Relaxed point defects in Ni2Si3 (P63/mmc)

Each is one defect in a periodic cell, named by the atoms that it adds and removes. Nearby atoms may have rearranged, and its site needn't be the most stable one. Unless it was free, the lattice is the bulk crystal's, which may come from another functional.

One interstitial Ni atom (Ni29Si42), relaxed in r2SCAN with the lattice free:
71
Lattice="7.339 6.3558 0 1.8348 -9.5337 0 0 0 -11.1095" pbc="T T T"
Si 1.841 -5.276 -10.379
Si 5.514 -5.295 -10.389
Si 3.671 -2.122 -10.404
Si 7.318 -2.13 -10.379
Si 1.855 1.04 -10.379
Si 5.498 1.06 -10.389
Si 7.341 4.225 -10.389
Ni 1.837 -7.418 -9.497
Ni 3.681 -4.232 -9.523
Ni 7.347 -4.243 -9.521
Ni 1.839 -1.075 -9.523
Ni 5.494 -1.058 -9.523
Ni 3.671 2.122 -9.521
Ni 7.335 2.112 -9.521
Si 3.683 -6.349 -8.337
Si 1.836 -3.189 -8.337
Si 5.513 -3.177 -8.337
Si 0.005 -0.018 -8.337
Si 3.665 0.001 -8.337
Si 7.327 0.002 -8.337
Si 5.506 3.175 -8.337
Ni 1.837 -7.418 -7.178
Ni 3.681 -4.232 -7.152
Ni 7.347 -4.243 -7.154
Ni 1.839 -1.075 -7.152
Ni 5.494 -1.058 -7.152
Ni 3.671 2.122 -7.154
Ni 7.335 2.112 -7.154
Si 1.841 -5.276 -6.296
Si 5.514 -5.295 -6.286
Si 3.671 -2.122 -6.271
Si 7.318 -2.13 -6.296
Si 1.855 1.04 -6.296
Si 5.498 1.06 -6.286
Si 7.341 4.225 -6.286
Si 1.837 -7.418 -4.99
Si 3.682 -4.235 -4.852
Si 7.349 -4.24 -4.855
Si 1.835 -1.074 -4.852
Si 5.497 -1.056 -4.852
Si 3.667 2.122 -4.855
Si 7.338 2.109 -4.855
Ni 1.842 -5.261 -3.992
Ni 5.518 -5.294 -3.981
Ni 3.671 -2.122 -3.973
Ni 7.305 -2.136 -3.992
Ni 1.867 1.032 -3.992
Ni 5.495 1.064 -3.981
Ni 7.34 4.221 -3.981
Ni 1.837 -7.418 -2.783
Si 3.79 -6.296 -2.783
Si 1.844 -3.177 -2.783
Si 5.499 -3.176 -2.783
Si 3.671 -0.012 -2.783
Si 7.227 0.068 -2.783
Si 5.506 3.175 -2.783
Si 7.336 6.218 -2.783
Ni 1.842 -5.261 -1.573
Ni 5.518 -5.294 -1.585
Ni 3.671 -2.122 -1.593
Ni 7.305 -2.136 -1.573
Ni 1.867 1.032 -1.573
Ni 5.495 1.064 -1.585
Ni 7.34 4.221 -1.585
Si 3.682 -4.235 -0.714
Si 7.349 -4.24 -0.71
Si 1.835 -1.074 -0.714
Si 5.497 -1.056 -0.714
Si 3.667 2.122 -0.71
Si 7.338 2.109 -0.71
Si 1.837 -7.418 -0.576
